Relaxed surfaces of Ti2Ta2C3 (C2/m)

Miller indices refer to the conventional cell with roughly a = 10.4 Å, b = 3.1 Å, c = 5.3 Å, beta = 101.6°. A slab's termination, or an adsorbate's site, needn't be the most stable one. Unless it was free, the lattice is the bulk crystal's, which may come from another functional.

A (31-1) slab (15 C, 10 Ta and 10 Ti atoms), relaxed in r2SCAN:
35
Lattice="6.1712 0 0 2.9028 6.1693 0 0 0 23.9608" pbc="T T F"
C 0.008 0.007 7.434
C 2.993 3.061 7.493
C 6.063 3.112 7.459
Ti 1.387 1.643 7.586
Ta 4.632 1.572 7.684
Ti 7.663 4.534 7.666
Ta 4.434 4.62 7.671
Ti 6.059 3.139 9.689
C 4.594 1.531 9.761
Ta 3.017 3.069 9.82
C 4.508 4.622 9.77
C 7.583 4.603 9.778
Ta 9.061 6.161 9.762
Ti 6.072 6.069 9.86
Ta 4.593 1.51 11.937
Ti 4.461 4.677 11.854
C 3.023 3.056 11.98
Ta 7.624 4.602 12.024
C 2.942 6.143 11.979
C 6.007 6.138 11.981
Ti 1.585 1.435 12.106
Ti 6.145 0.043 14.101
Ta 3.028 3.043 14.14
C 1.538 1.49 14.191
C 4.634 1.509 14.183
C 7.623 4.581 14.2
Ta 6.059 6.12 14.199
Ti 6.158 2.973 14.272
Ta 1.612 1.492 16.29
Ti 4.554 1.578 16.295
Ta 7.585 4.54 16.277
Ti 4.659 4.469 16.375
C 6.154 3 16.502
C 3.052 3.051 16.468
C 6.037 6.105 16.527

A (31-1) slab with CTa2Ti2 beyond the crystal's formula (28 C, 20 Ta and 20 Ti atoms), relaxed in r2SCAN:
68
Lattice="6.8181 0 0 1.5634 11.1678 0 0 0 23.9608" pbc="T T F"
C 4.205 5.577 7.437
C 2.748 1.397 7.457
C 1.428 4.164 7.497
C 6.964 7.017 7.466
C 5.618 9.765 7.467
Ti 6.261 5.034 7.606
Ti 4.671 0.614 7.664
Ta 0.79 2.147 7.676
Ta 3.465 3.528 7.678
Ti 2.122 6.15 7.671
Ta 4.944 7.646 7.688
Ta 7.614 9.032 7.664
Ti 3.668 10.538 7.661
Ti 2.781 1.427 9.691
Ti 6.987 7.022 9.697
C 4.769 0.681 9.777
C 0.703 2.072 9.756
C 3.477 3.472 9.778
Ta 1.439 4.154 9.823
Ta 4.178 5.592 9.772
C 2.145 6.262 9.784
C 4.9 7.658 9.771
C 7.664 9.046 9.773
Ta 5.632 9.753 9.815
Ta 8.372 11.162 9.792
Ti 5.453 2.66 9.853
Ti 2.823 8.272 9.861
Ta 0.693 2.076 11.929
Ti 3.506 3.535 11.855
Ta 4.881 7.658 11.944
Ti 7.687 9.113 11.856
Ta 4.786 0.642 12.017
C 5.485 2.764 11.978
C 1.425 4.15 11.98
C 4.182 5.535 11.982
Ta 2.156 6.223 12.032
C 2.858 8.347 11.992
C 5.616 9.734 11.98
C 8.373 11.12 11.969
Ti 6.162 4.764 12.106
Ti 3.544 10.354 12.104
Ti 0.027 0.028 14.099
Ta 1.411 4.145 14.138
Ti 4.214 5.64 14.108
Ta 5.6 9.715 14.146
C 4.767 0.642 14.19
C 0.705 2.038 14.177
Ta 5.489 2.707 14.189
C 6.191 4.828 14.182
C 2.147 6.227 14.205
C 4.899 7.619 14.183
Ta 2.859 8.306 14.169
C 3.567 10.422 14.188
Ti 2.68 1.277 14.264
Ti 6.887 6.872 14.269
Ta 4.724 0.654 16.273
Ti 0.727 2.15 16.29
Ta 6.202 4.772 16.283
Ta 2.06 6.153 16.285
Ti 4.997 7.685 16.297
Ti 7.563 8.929 16.3
Ta 3.617 10.435 16.297
Ti 3.407 3.265 16.355
C 2.704 1.283 16.495
C 5.463 2.723 16.524
C 1.422 4.135 16.464
C 6.919 6.903 16.504
C 5.614 9.703 16.494

A (31-1) slab with CTa2Ti2 beyond the crystal's formula (13 C, 10 Ta and 10 Ti atoms), relaxed in r2SCAN:
33
Lattice="6.1712 0 0 2.9028 6.1693 0 0 0 23.9608" pbc="T T F"
C 3.007 3.078 7.472
C 6.068 3.094 7.462
Ti 1.449 1.644 7.672
Ta 4.552 1.62 7.68
Ti 7.619 4.498 7.671
Ta 4.529 4.584 7.672
Ti 6.061 3.127 9.701
C 4.594 1.515 9.765
Ta 3.016 3.078 9.819
C 4.516 4.62 9.78
C 7.59 4.61 9.783
Ta 2.902 6.162 9.798
Ti 6.074 6.072 9.861
Ta 4.585 1.512 11.936
Ti 4.47 4.666 11.858
C 3.023 3.056 11.98
Ta 7.632 4.6 12.025
C 2.943 6.142 11.97
C 6.006 6.14 11.99
Ti 1.576 1.446 12.102
Ti 6.143 0.04 14.1
Ta 3.03 3.034 14.142
C 1.529 1.492 14.181
C 4.627 1.502 14.178
C 7.623 4.597 14.196
Ta 6.047 6.12 14.163
Ti 6.156 2.985 14.26
Ta 1.517 1.528 16.289
Ti 4.598 1.614 16.29
Ti 4.597 4.468 16.289
Ta 7.665 4.492 16.28
C 3.039 3.034 16.489
C 6.149 3.018 16.499
